Relaxed structures from a DFT study of an O dangling bond (backed by one Si) near the interface of SiO2 on Si(110) (model 2)

They can include metastable forms and reference structures, such as a clean host or a free molecule. Learned potentials proposed many of the starting structures, and made any amorphous part.

A periodic cell (H3O73Si153, charge -1), relaxed in HSE06:
229
Lattice="10.8886 0 0 0 11.5491 0 0.126 0.4346 30.8014" pbc="T T T"
Si 4.155 6.497 0.401
O 0.735 4.568 0.533
O 9.435 6.063 0.469
O 9.524 10.49 0.507
O 5.601 7.142 0.764
H 0.579 7.814 0.813
O 5.759 0.356 0.86
O 7.456 9.006 1.168
Si 1.326 0.224 1.625
Si 2.724 2.178 1.599
Si 6.79 4.21 1.576
Si 8.147 2.352 1.669
Si 8.371 5.961 1.738
Si 8.434 10.201 1.692
Si 6.774 7.653 1.767
Si 1.514 4.178 1.908
Si 2.626 9.823 1.906
Si 6.936 0.416 1.996
Si 1.339 7.901 2.091
Si 2.805 6.083 2.207
Si 0.042 0.266 3.628
Si 4.119 2.183 3.583
Si 9.559 2.205 3.616
Si 5.505 4.123 3.618
Si 4.164 9.873 3.707
Si 9.568 9.878 3.742
Si 5.508 0.276 3.833
Si 0.078 4.083 3.775
Si 9.551 5.958 3.776
Si 5.567 7.961 3.797
Si 10.833 7.91 3.897
Si 4.22 6.05 3.991
Si 1.413 0.253 5.573
Si 2.801 2.163 5.581
Si 8.229 2.169 5.598
Si 6.826 4.057 5.602
Si 2.782 9.866 5.631
Si 6.847 0.263 5.742
Si 1.429 4.069 5.7
Si 8.178 5.98 5.672
Si 1.412 7.935 5.725
Si 6.889 7.957 5.713
Si 8.215 9.899 5.674
Si 2.769 6.006 5.806
Si 0.072 0.235 7.534
Si 9.579 2.148 7.545
Si 5.484 0.23 7.642
Si 4.116 2.143 7.563
Si 0.056 4.065 7.613
Si 5.486 4.057 7.568
Si 9.573 5.985 7.582
Si 0.043 7.923 7.623
Si 5.493 7.929 7.612
Si 4.121 9.852 7.585
Si 9.59 9.865 7.586
Si 4.141 5.992 7.688
Si 1.404 0.213 9.484
Si 6.855 0.209 9.545
Si 2.767 2.137 9.51
Si 8.221 2.132 9.484
Si 6.851 4.048 9.505
Si 8.215 5.973 9.509
Si 1.404 7.903 9.538
Si 6.86 7.908 9.525
Si 2.762 9.834 9.514
Si 8.222 9.838 9.514
Si 1.403 4.057 9.553
Si 2.769 5.978 9.592
Si 10.926 0.199 11.409
Si 4.13 2.12 11.447
Si 9.568 2.128 11.418
Si 9.562 5.959 11.447
Si 5.488 7.887 11.442
Si 10.93 7.882 11.447
Si 4.128 9.815 11.442
Si 9.571 9.813 11.445
Si 5.488 0.196 11.458
Si 0.053 4.04 11.489
Si 5.5 4.04 11.46
Si 4.133 5.956 11.505
Si 8.204 2.128 13.339
Si 1.421 7.845 13.348
Si 1.414 11.725 13.317
Si 6.855 0.198 13.368
Si 2.793 2.086 13.398
Si 1.416 4.005 13.433
Si 6.827 4.041 13.423
Si 2.784 5.925 13.441
Si 8.204 5.959 13.374
Si 6.816 7.878 13.377
Si 2.757 9.794 13.361
Si 8.183 9.802 13.357
Si 0.067 7.859 15.248
Si 9.586 9.76 15.238
Si 10.925 11.706 15.212
Si 9.558 2.088 15.25
Si 9.579 5.906 15.286
Si 5.421 7.875 15.288
Si 4.105 9.847 15.294
Si 5.536 11.685 15.307
Si 4.14 2.072 15.357
Si 5.475 4.004 15.397
Si 10.946 3.994 15.372
Si 4.072 5.928 15.43
Si 6.839 7.749 17.143
Si 1.462 8.059 17.13
Si 1.31 0.315 17.177
Si 8.188 1.952 17.16
Si 8.147 5.799 17.155
Si 8.37 9.559 17.239
Si 6.957 11.529 17.198
Si 2.742 2.152 17.278
Si 2.821 9.952 17.274
Si 6.76 3.87 17.396
Si 1.313 4.052 17.406
Si 2.654 6.018 17.368
O 0.128 0.587 18.314
O 9.495 9.282 18.442
Si 9.826 1.611 18.806
Si 10.878 8.479 18.863
Si 9.39 5.786 19.126
Si 5.547 7.715 19.1
Si 5.607 11.729 19.093
O 10.567 6.935 19.236
Si 4.328 9.75 19.154
Si 3.973 1.856 19.276
Si 10.655 3.754 19.261
Si 3.994 5.932 19.316
Si 5.268 3.92 19.373
O 0.785 9.22 20.066
O 9.209 0.91 20.152
O 6.701 7.581 20.262
O 6.6 0.505 20.367
H 3.502 9.758 20.385
Si 7.975 6.683 20.749
O 7.759 2.879 20.933
Si 7.879 1.264 21.008
O 1.419 11.574 21.012
Si 2.604 1.143 21.195
Si 6.659 4.004 21.316
Si 0.722 3.675 21.403
O 1.438 5.12 21.364
Si 2.872 5.847 21.44
Si 0.92 10.078 21.45
O 1.84 2.517 21.548
O 8.965 7.677 21.529
O 7.37 5.433 21.582
O 2.551 7.218 22.193
O 10.386 9.871 22.18
O 3.825 4.914 22.344
O 7.766 9.859 22.332
O 3.606 0.694 22.383
O 2.104 9.652 22.475
O 7.941 0.88 22.555
Si 9.089 8.932 22.568
O 10.657 3.555 22.732
O 5.987 3.672 22.765
Si 2.813 8.427 23.231
Si 7.38 11.094 23.297
O 4.429 8.48 23.429
Si 4.944 4.683 23.49
O 5.782 11.194 23.496
Si 4.443 0.513 23.77
O 5.58 6.104 23.865
O 9.145 8.394 24.035
H 4.831 1.814 24.288
Si 0.185 3.299 24.285
O 1.805 3.362 24.347
Si 5.327 7.588 24.478
O 2.182 8.26 24.724
O 6.746 8.261 24.711
O 8.193 11.012 24.67
O 10.599 1.848 24.825
O 4.287 3.994 24.797
O 3.516 11.323 24.905
O 2.465 5.803 25.124
O 8.846 6.279 25.072
Si 2.767 4.242 25.296
O 10.538 4.384 25.344
Si 8.186 7.769 25.368
Si 2.819 7.22 25.813
O 4.419 7.447 25.819
Si 9.851 5.618 26.114
Si 8.661 10.497 26.127
O 8.873 8.924 26.346
Si 10.235 1.484 26.371
O 9.951 11.439 26.517
Si 3.364 11.468 26.513
O 10.931 6.715 26.599
O 8.893 2.288 26.745
O 2.45 3.9 26.839
O 7.242 6.935 26.803
O 3.116 1.454 26.927
O 6.902 4.126 26.959
O 2.06 10.644 27.033
O 6.365 1.66 27.092
O 7.416 10.796 27.086
O 4.777 11.056 27.203
O 0.578 2.006 27.319
O 2.343 7.284 27.358
Si 7.524 2.724 27.472
O 9.077 5.222 27.489
Si 2.099 2.51 27.578
Si 7.462 5.557 27.559
Si 6.221 11.683 27.593
Si 0.8 7.287 27.89
O 0.512 8.835 28.247
Si 1.343 10.2 28.425
O 7.884 2.722 29.087
O 2.447 2.78 29.148
O 6.858 5.443 29.11
O 0.416 6.409 29.202
O 0.349 11.222 29.191
O 6.482 11.748 29.184
O 2.567 10.144 29.447
O 5.102 3.311 29.795
O 4.039 0.949 29.921
O 9.766 4.292 29.91
O 10.16 1.719 30.122
Si 3.708 2.524 30.156
Si 9.051 2.881 30.211
Si 5.847 4.732 30.164
O 4.516 5.655 30.269
O 3.466 8.005 30.329
Si 5.373 11.675 30.309
Si 10.586 5.584 30.39
O 5.004 10.122 30.459
Si 3.491 9.593 30.608
Si 10.785 11.863 30.601

A periodic cell (H3O73Si153, net moment 1 μB), relaxed in HSE06:
229
Lattice="10.8886 0 0 0 11.5491 0 0.126 0.4346 30.8014" pbc="T T T"
Si 4.124 6.389 0.425
O 0.711 4.516 0.529
O 9.389 5.956 0.491
O 9.517 10.412 0.513
O 5.561 7.053 0.791
H 0.549 7.729 0.84
O 5.749 0.241 0.857
O 7.442 8.921 1.18
Si 2.679 2.087 1.632
Si 1.314 0.124 1.673
Si 8.134 2.284 1.706
Si 6.748 4.117 1.709
Si 8.421 10.121 1.69
Si 8.334 5.871 1.758
Si 6.746 7.572 1.768
Si 1.475 4.105 1.902
Si 2.605 9.724 1.925
Si 6.92 0.338 1.99
Si 1.311 7.815 2.117
Si 2.775 5.997 2.238
Si 4.086 2.11 3.608
Si 9.539 2.134 3.641
Si 0.021 0.188 3.664
Si 5.47 4.041 3.708
Si 4.149 9.802 3.714
Si 5.491 0.205 3.834
Si 0.05 4.015 3.782
Si 9.521 5.894 3.79
Si 5.549 7.888 3.81
Si 9.545 9.81 3.753
Si 10.805 7.837 3.923
Si 4.193 5.988 4.02
Si 1.393 0.194 5.598
Si 2.779 2.098 5.603
Si 8.213 2.103 5.622
Si 2.771 9.805 5.644
Si 6.825 0.206 5.746
Si 1.407 4.017 5.704
Si 6.807 3.998 5.659
Si 8.16 5.917 5.692
Si 1.392 7.886 5.738
Si 6.868 7.9 5.724
Si 8.197 9.835 5.686
Si 2.746 5.948 5.832
Si 0.059 0.182 7.557
Si 4.098 2.099 7.578
Si 9.564 2.104 7.561
Si 0.043 4.015 7.624
Si 5.471 4.005 7.61
Si 9.559 5.943 7.593
Si 5.479 7.878 7.627
Si 10.917 7.875 7.639
Si 4.106 9.808 7.595
Si 9.572 9.823 7.596
Si 5.471 0.178 7.652
Si 4.122 5.951 7.707
Si 1.392 0.181 9.5
Si 2.758 2.097 9.527
Si 8.213 2.093 9.501
Si 6.839 4.018 9.535
Si 8.207 5.935 9.522
Si 1.393 7.874 9.546
Si 6.848 7.877 9.532
Si 2.755 9.796 9.527
Si 8.212 9.799 9.528
Si 6.842 0.179 9.553
Si 1.391 4.026 9.56
Si 2.759 5.94 9.613
Si 10.922 0.173 11.425
Si 9.562 2.109 11.43
Si 9.558 5.939 11.449
Si 4.122 9.798 11.45
Si 5.484 0.172 11.47
Si 4.122 2.102 11.461
Si 0.05 4.013 11.499
Si 5.495 4.015 11.486
Si 4.126 5.939 11.519
Si 5.483 7.864 11.452
Si 10.925 7.858 11.456
Si 9.564 9.795 11.453
Si 8.204 2.116 13.349
Si 1.422 7.843 13.346
Si 1.411 11.721 13.329
Si 6.852 0.193 13.375
Si 2.794 2.074 13.414
Si 1.415 3.998 13.44
Si 6.826 4.034 13.441
Si 8.202 5.948 13.374
Si 6.815 7.872 13.377
Si 2.759 9.787 13.372
Si 8.182 9.793 13.367
Si 2.782 5.914 13.455
Si 0.069 7.867 15.241
Si 9.591 9.775 15.24
Si 10.931 11.716 15.226
Si 9.556 2.097 15.258
Si 9.587 5.917 15.27
Si 5.423 7.879 15.284
Si 4.11 9.857 15.3
Si 5.545 11.689 15.321
Si 4.14 2.076 15.373
Si 5.477 4.004 15.411
Si 10.945 3.996 15.376
Si 4.077 5.932 15.432
Si 8.154 5.814 17.129
Si 6.848 7.77 17.126
Si 1.482 8.075 17.1
Si 1.312 0.339 17.196
Si 8.194 1.977 17.17
Si 8.385 9.574 17.245
Si 6.969 11.552 17.212
Si 2.75 2.178 17.299
Si 2.826 9.977 17.277
Si 6.768 3.9 17.405
Si 1.313 4.071 17.405
Si 2.652 6.029 17.355
O 0.116 0.602 18.319
O 9.522 9.289 18.433
Si 9.835 1.648 18.815
Si 10.909 8.479 18.834
Si 9.412 5.797 19.081
Si 5.518 7.753 19.054
Si 4.339 9.801 19.149
Si 5.614 11.793 19.104
O 10.608 6.927 19.188
Si 4.009 1.95 19.289
Si 10.677 3.781 19.271
Si 3.975 5.978 19.301
Si 5.305 4.008 19.395
O 0.86 9.212 20.015
O 9.208 0.982 20.173
O 6.654 7.592 20.225
O 6.605 0.605 20.368
H 3.535 9.766 20.393
Si 7.982 6.757 20.653
O 7.78 2.989 20.928
O 1.54 11.611 20.881
Si 7.878 1.373 21.012
Si 2.651 1.224 21.191
O 8.977 7.891 21.233
Si 1.002 10.146 21.35
Si 0.722 3.724 21.432
Si 6.706 4.13 21.35
O 1.467 5.153 21.39
Si 2.887 5.908 21.443
O 1.812 2.54 21.59
O 7.457 5.553 21.604
O 10.399 10.081 21.975
O 2.559 7.289 22.17
O 3.888 5.016 22.331
Si 9.125 9.121 22.277
O 7.771 10.006 22.256
O 3.615 0.756 22.398
O 2.098 9.708 22.458
O 7.913 1.01 22.566
O 10.612 3.634 22.724
O 6.043 3.799 22.799
Si 2.826 8.485 23.225
Si 7.367 11.205 23.272
O 4.445 8.527 23.436
Si 4.953 4.766 23.528
O 5.775 11.245 23.49
O 9.287 8.417 23.687
Si 4.429 0.55 23.796
O 5.559 6.175 23.984
H 4.814 1.839 24.342
Si 10.97 3.434 24.307
O 1.695 3.556 24.39
Si 5.348 7.684 24.546
O 8.19 11.081 24.636
O 2.154 8.311 24.698
O 6.809 8.353 24.661
O 10.567 1.957 24.843
O 4.243 3.996 24.757
O 3.499 11.323 24.903
Si 8.374 8.016 24.963
O 2.555 5.887 25.198
O 8.656 6.461 25.165
Si 2.761 4.312 25.331
O 10.291 4.5 25.299
Si 2.823 7.34 25.84
O 4.396 7.691 25.856
O 9.011 8.997 26.088
Si 8.675 10.569 26.088
Si 9.636 5.693 26.18
Si 10.228 1.563 26.385
Si 3.349 11.429 26.519
O 9.934 11.513 26.512
O 10.812 6.702 26.639
O 8.888 2.341 26.79
O 3.12 1.415 26.944
O 2.486 3.891 26.861
O 2.039 10.614 27.047
O 6.42 1.489 27.104
O 7.422 10.638 27.073
O 6.753 3.959 27.184
O 6.601 6.725 27.184
O 4.757 10.961 27.183
O 0.588 2.039 27.327
O 2.252 7.367 27.352
O 8.857 5.273 27.513
Si 2.124 2.498 27.588
Si 7.499 2.604 27.569
Si 6.218 11.525 27.596
Si 7.206 5.446 27.76
Si 0.714 7.294 27.898
O 0.4 8.844 28.253
Si 1.305 10.165 28.431
O 7.915 2.488 29.165
O 2.465 2.722 29.167
O 0.371 6.399 29.218
O 0.36 11.225 29.209
O 6.444 11.566 29.19
O 6.943 5.161 29.409
O 2.518 10.017 29.458
O 3.994 0.815 29.95
O 5.099 3.141 29.948
O 9.771 4.215 29.869
Si 3.675 2.39 30.207
O 10.223 1.699 30.267
Si 9.066 2.818 30.251
O 3.422 7.88 30.347
Si 5.339 11.543 30.32
Si 5.805 4.563 30.353
O 4.478 5.502 30.36
Si 10.554 5.523 30.378
O 4.958 9.997 30.501
Si 3.444 9.469 30.615
Si 10.795 11.798 30.647

A periodic cell (H7O146Si306, charge -1), relaxed in HSE06:
459
Lattice="10.8886 11.5491 0 -10.8886 11.5491 0 0.126 0.4346 30.8014" pbc="T T T"
Si 4.139 6.385 0.432
O 0.708 4.481 0.533
O -1.507 5.931 0.489
O -1.365 10.406 0.515
O 9.53 10.403 0.518
O 0.732 16.053 0.53
O -1.482 17.499 0.49
Si 4.14 17.943 0.463
O -5.298 7.046 0.797
O 5.578 7.048 0.786
H 0.552 7.717 0.849
O 5.789 11.808 0.842
H 0.57 19.268 0.843
O -5.114 11.796 0.853
O -3.431 8.914 1.183
O 7.454 8.917 1.177
Si -8.191 13.631 1.645
Si -2.455 10.115 1.706
Si 8.436 10.108 1.703
Si -9.558 11.667 1.69
Si 1.316 11.664 1.695
Si 2.682 13.626 1.656
Si -2.741 13.831 1.718
Si 8.158 13.819 1.743
Si -4.124 15.665 1.714
Si -2.539 5.874 1.788
Si -4.125 7.571 1.794
Si 6.759 7.568 1.774
Si 6.776 15.655 1.785
Si -2.54 17.423 1.765
Si 1.487 4.093 1.915
Si -8.267 9.716 1.933
Si 2.605 9.714 1.936
Si 1.484 15.647 1.917
Si -3.95 11.881 2.002
Si 6.939 11.872 2.005
Si 1.314 7.8 2.128
Si 1.319 19.358 2.128
Si 2.786 5.99 2.238
Si 2.783 17.542 2.258
Si 4.094 13.644 3.629
Si -6.786 13.654 3.622
Si 0.033 0.178 3.677
Si -1.324 2.123 3.672
Si -6.725 9.796 3.727
Si 4.156 9.789 3.723
Si 0.022 11.733 3.68
Si -1.338 13.676 3.657
Si -5.408 15.591 3.713
Si 0.069 4.01 3.797
Si -1.347 5.884 3.812
Si -5.327 7.887 3.824
Si 5.559 7.882 3.809
Si -1.338 9.798 3.768
Si 5.499 11.744 3.84
Si -5.384 11.752 3.841
Si 0.059 15.562 3.793
Si 5.465 15.582 3.753
Si -1.357 17.437 3.798
Si -1.336 21.347 3.766
Si -0.072 7.835 3.936
Si -0.073 19.383 3.932
Si 4.203 5.978 4.024
Si 4.204 17.532 4.038
Si -9.482 11.734 5.611
Si 1.399 11.732 5.612
Si -8.102 13.646 5.613
Si 2.779 13.643 5.618
Si 8.219 13.647 5.638
Si -2.671 13.653 5.631
Si 1.425 4.01 5.719
Si -2.724 5.914 5.703
Si -4.009 7.892 5.739
Si 6.875 7.891 5.729
Si -8.11 9.803 5.653
Si -2.689 9.835 5.696
Si 2.776 9.804 5.652
Si 8.198 9.832 5.693
Si -4.071 15.541 5.665
Si 6.821 15.536 5.686
Si 1.419 15.559 5.715
Si -2.724 17.466 5.696
Si 2.757 5.949 5.835
Si 1.405 7.878 5.752
Si -4.054 11.749 5.758
Si 6.833 11.745 5.756
Si 2.752 17.499 5.842
Si 1.403 19.429 5.751
Si 0.062 0.181 7.563
Si -1.314 2.096 7.574
Si 0.047 4.016 7.629
Si -1.32 5.937 7.6
Si -5.407 7.879 7.632
Si 0.032 7.878 7.642
Si 5.482 7.88 7.627
Si -6.773 9.804 7.604
Si -1.311 9.816 7.605
Si 4.114 9.803 7.603
Si 0.059 11.732 7.564
Si -6.782 13.643 7.588
Si -1.317 13.647 7.569
Si 4.104 13.641 7.59
Si -5.415 15.557 7.612
Si 0.045 15.566 7.627
Si 5.471 15.555 7.624
Si -1.322 17.487 7.596
Si 0.03 19.427 7.641
Si -1.311 21.366 7.603
Si 4.132 5.945 7.712
Si -5.414 11.73 7.658
Si 5.473 11.729 7.658
Si 4.131 17.494 7.716
Si -2.681 5.939 9.52
Si -4.034 7.874 9.537
Si 6.853 7.874 9.534
Si -8.134 9.799 9.529
Si -2.678 9.803 9.529
Si 2.754 9.8 9.528
Si 8.211 9.804 9.527
Si -9.491 11.726 9.505
Si 1.396 11.726 9.505
Si -2.676 13.647 9.502
Si 2.755 13.65 9.53
Si 8.213 13.646 9.505
Si -8.132 13.65 9.529
Si -4.044 15.563 9.535
Si 6.846 15.562 9.542
Si -2.682 17.488 9.518
Si 1.396 19.42 9.55
Si 1.397 4.023 9.565
Si 2.759 5.945 9.609
Si 1.397 7.871 9.55
Si -4.041 11.726 9.559
Si 6.848 11.725 9.557
Si 1.395 15.573 9.563
Si 2.757 17.494 9.611
Si 0.031 0.178 11.424
Si -1.323 2.108 11.431
Si -1.328 5.94 11.447
Si -5.409 7.868 11.449
Si 5.48 7.869 11.446
Si 4.124 9.797 11.45
Si 0.029 11.727 11.424
Si -1.325 13.657 11.429
Si -1.33 17.489 11.447
Si 0.047 4.019 11.497
Si 4.128 5.938 11.514
Si 0.034 7.865 11.452
Si -6.764 9.797 11.451
Si -1.324 9.795 11.455
Si -5.409 11.726 11.468
Si 5.48 11.726 11.466
Si -6.764 13.65 11.46
Si 4.124 13.65 11.46
Si -5.397 15.57 11.479
Si 0.046 15.569 11.495
Si 5.491 15.569 11.483
Si 4.128 17.486 11.516
Si 0.033 19.414 11.451
Si -1.324 21.344 11.453
Si 1.42 7.844 13.342
Si -9.478 11.721 13.326
Si 1.41 11.722 13.326
Si -2.692 13.671 13.342
Si 8.198 13.671 13.344
Si 1.42 19.393 13.342
Si 1.415 4 13.437
Si 2.778 5.921 13.444
Si -2.692 5.955 13.364
Si -4.074 7.875 13.374
Si 6.813 7.874 13.372
Si -8.135 9.792 13.367
Si -2.712 9.801 13.362
Si 2.754 9.793 13.366
Si 8.176 9.8 13.36
Si -4.04 11.744 13.374
Si 6.85 11.744 13.372
Si -8.099 13.629 13.408
Si 2.788 13.629 13.406
Si 1.414 15.549 13.434
Si -4.065 15.585 13.433
Si 6.826 15.585 13.433
Si -2.693 17.504 13.365
Si 2.777 17.47 13.444
Si 0.062 7.876 15.231
Si -1.304 9.779 15.237
Si 0.035 11.723 15.22
Si -1.338 13.648 15.249
Si 0.061 19.424 15.23
Si -1.304 21.326 15.235
Si 0.036 23.271 15.22
Si -1.335 2.099 15.25
Si -1.305 5.92 15.258
Si -5.471 7.887 15.277
Si 5.416 7.886 15.276
Si -6.783 9.861 15.296
Si 4.105 9.861 15.295
Si -5.351 11.696 15.317
Si 5.538 11.696 15.314
Si -1.308 17.469 15.263
Si 0.05 4.003 15.367
Si 4.073 5.937 15.423
Si -6.752 13.63 15.367
Si 4.137 13.629 15.364
Si -5.418 15.561 15.402
Si 0.048 15.552 15.364
Si 5.471 15.56 15.399
Si 4.074 17.486 15.421
Si -2.741 5.825 17.11
Si -4.046 7.779 17.122
Si 6.838 7.777 17.121
Si 1.475 8.082 17.091
Si -2.745 17.374 17.117
Si 1.471 19.631 17.092
Si -2.509 9.585 17.241
Si 8.377 9.582 17.236
Si -3.928 11.557 17.211
Si 6.965 11.555 17.204
Si -9.583 11.893 17.187
Si 1.305 11.894 17.186
Si -2.704 13.533 17.16
Si 8.19 13.531 17.161
Si 2.644 6.036 17.343
Si -8.073 9.985 17.27
Si 2.817 9.986 17.268
Si -8.147 13.734 17.288
Si 2.742 13.734 17.285
Si 2.641 17.585 17.336
Si 1.307 4.077 17.396
Si -4.127 15.455 17.396
Si 6.767 15.454 17.387
Si 1.306 15.625 17.391
O 0.117 0.61 18.321
O 0.116 12.161 18.32
O -1.372 9.297 18.436
O -1.377 20.845 18.433
Si -1.06 1.652 18.805
Si 0.017 8.483 18.824
Si -1.062 13.205 18.799
Si 0.009 20.031 18.823
Si -5.381 7.763 19.044
Si 5.507 7.762 19.046
Si -1.482 5.802 19.057
Si -6.563 9.809 19.144
Si 4.328 9.808 19.141
Si -5.285 11.8 19.101
Si 5.611 11.794 19.092
Si -1.491 17.354 19.07
O -0.288 6.932 19.189
O -0.296 18.483 19.196
Si -0.22 3.786 19.266
Si 3.963 5.986 19.291
Si -6.893 13.507 19.284
Si 4.008 13.5 19.272
Si -0.223 15.339 19.255
Si 3.967 17.533 19.279
Si -5.595 15.565 19.384
Si 5.3 15.563 19.37
O 0.853 9.21 20.019
O 0.846 20.762 20.015
O -4.261 7.586 20.233
O 6.635 7.595 20.227
O -1.688 12.54 20.164
O 9.206 12.528 20.167
H -7.363 9.771 20.392
H 3.53 9.78 20.39
O -4.296 12.158 20.376
O 6.595 12.153 20.369
Si -2.917 6.757 20.622
Si -2.924 18.307 20.643
O -9.359 11.618 20.885
O 1.538 11.616 20.883
O -3.119 14.548 20.926
O 7.782 14.537 20.916
Si -3.018 12.934 20.996
Si 7.873 12.92 20.998
O -1.927 7.904 21.2
Si -8.253 12.79 21.185
Si 2.651 12.784 21.172
O -1.931 19.443 21.233
Si 1.004 10.149 21.342
Si -4.2 15.687 21.339
Si 6.709 15.683 21.314
Si 0.974 21.707 21.335
Si 0.702 3.735 21.433
O 1.455 5.16 21.406
Si 2.879 5.913 21.433
Si 0.712 15.278 21.411
O 1.446 16.718 21.392
Si 2.874 17.457 21.413
O 1.782 2.541 21.615
O -3.424 5.553 21.592
O 1.812 14.102 21.572
O -3.448 17.107 21.605
O -0.493 10.089 21.972
O -0.519 21.649 21.96
O 2.559 7.29 22.18
Si -1.766 9.126 22.24
O 2.576 18.833 22.178
O 3.875 5.019 22.328
O -3.124 10.002 22.268
O 7.748 10.005 22.26
O 3.858 16.549 22.315
Si -1.783 20.675 22.265
O -7.29 12.313 22.398
O 3.606 12.318 22.394
O 2.089 9.709 22.465
O 2.05 21.256 22.469
O -2.967 12.566 22.554
O 7.911 12.563 22.558
O -0.297 3.664 22.738
O -0.268 15.181 22.723
O -4.858 15.348 22.794
O 6.042 15.35 22.769
Si 2.827 8.489 23.227
Si 2.803 20.046 23.21
Si -3.523 11.224 23.259
Si 7.359 11.215 23.267
O 4.446 8.531 23.445
O -6.461 8.573 23.428
O -5.114 11.258 23.483
O 5.77 11.265 23.504
Si -5.948 16.313 23.52
Si 4.947 16.312 23.478
O -1.602 8.385 23.643
O -1.599 19.98 23.678
Si -6.465 12.112 23.785
Si 4.412 12.106 23.791
O -5.325 6.19 23.906
O 5.547 6.169 23.991
Si 0.049 3.459 24.316
H -6.076 13.397 24.337
H 4.785 13.395 24.349
Si 0.097 14.974 24.297
O 1.657 3.583 24.422
O 1.717 15.067 24.383
Si -5.55 7.692 24.46
Si 5.351 7.68 24.548
O -2.707 11.095 24.631
O 8.19 11.091 24.631
O -4.096 8.347 24.683
O 2.158 8.318 24.706
O 6.818 8.34 24.659
O -6.665 15.542 24.749
O 2.191 19.863 24.712
O -0.315 13.502 24.843
O 4.273 15.581 24.754
O -0.356 1.985 24.859
Si -2.506 8.051 24.922
O -7.384 11.329 24.899
O 3.484 11.323 24.895
Si -2.503 19.561 24.954
O 2.552 5.896 25.207
O -2.299 6.499 25.231
O 2.535 17.417 25.174
O -2.189 18.011 25.152
Si 2.754 4.322 25.341
O -0.658 4.522 25.316
Si 2.772 15.841 25.314
O -0.556 16.049 25.301
Si 2.831 7.348 25.845
O -6.445 7.585 25.839
Si 2.824 18.854 25.826
O 4.404 7.696 25.864
O -1.874 9.018 26.054
Si -2.215 10.595 26.082
Si 8.678 10.566 26.076
O -1.863 20.547 26.077
Si -1.258 5.737 26.189
Si -1.221 17.242 26.177
Si -0.651 1.564 26.401
Si -0.642 13.126 26.391
Si -7.529 11.443 26.515
Si 3.344 11.417 26.512
O -0.96 11.528 26.517
O 9.929 11.519 26.511
O -0.035 18.245 26.639
O -0.08 6.722 26.652
O -1.971 13.914 26.802
O 8.906 13.899 26.844
O 2.491 3.902 26.874
O -7.748 12.978 26.938
O 3.144 12.954 26.948
O 2.531 15.432 26.853
O -8.834 10.625 27.048
O 2.032 10.612 27.047
O -3.473 10.617 27.066
O 7.423 10.624 27.059
O -4.428 13.039 27.089
O 6.423 13.015 27.117
O 4.756 10.936 27.162
O -6.116 10.967 27.169
O -4.113 15.513 27.176
O 6.779 15.478 27.233
O -4.254 18.277 27.152
O 0.608 2.035 27.325
O -4.315 6.657 27.331
H -5.253 6.845 27.254
O 0.618 13.591 27.32
O 2.257 7.36 27.358
O 2.298 18.881 27.351
O -2.008 16.83 27.507
O -2.06 5.392 27.554
Si -4.657 11.537 27.594
Si 6.211 11.488 27.595
Si 2.154 14.042 27.593
Si -8.746 14.052 27.6
Si 7.511 14.089 27.62
Si -3.366 14.165 27.578
Si -3.663 17.002 27.753
Si -3.643 5.324 27.903
Si 0.73 7.292 27.922
Si 0.747 18.826 27.908
O 0.451 20.379 28.244
O 0.415 8.838 28.277
Si 1.326 10.163 28.449
Si 1.339 21.71 28.441
O 0.366 6.374 29.217
O 0.384 11.219 29.228
O 6.444 11.533 29.182
O -4.43 11.57 29.182
O -2.964 14.044 29.171
O 7.906 14.024 29.21
O -8.407 14.266 29.174
O 2.496 14.274 29.166
O 0.399 17.932 29.22
O 0.389 22.756 29.226
O -8.32 10.001 29.441
O 2.561 10.009 29.442
O -3.938 16.72 29.394
O -3.942 5.141 29.492
O -1.125 4.2 29.855
O -6.873 12.367 29.946
O -5.774 14.695 29.943
O -1.1 15.757 29.868
O 4.015 12.36 29.951
O 5.109 14.688 29.987
Si -7.193 13.941 30.223
Si 3.68 13.925 30.239
O -0.655 1.678 30.251
Si -1.807 2.798 30.295
Si -5.529 11.548 30.325
Si 5.355 11.534 30.334
O -0.658 13.237 30.253
Si -1.811 14.362 30.268
O 3.467 19.427 30.346
Si -0.331 5.498 30.394
O 4.494 5.504 30.353
O 3.436 7.877 30.352
Si -5.065 16.118 30.356
Si -0.317 17.06 30.389
O 4.508 17.061 30.375
O -5.903 9.998 30.493
O 4.971 9.993 30.53
Si 5.801 16.084 30.471
Si -7.417 9.469 30.63
Si 3.454 9.465 30.634
Si -0.083 11.796 30.667
Si 10.817 11.785 30.667
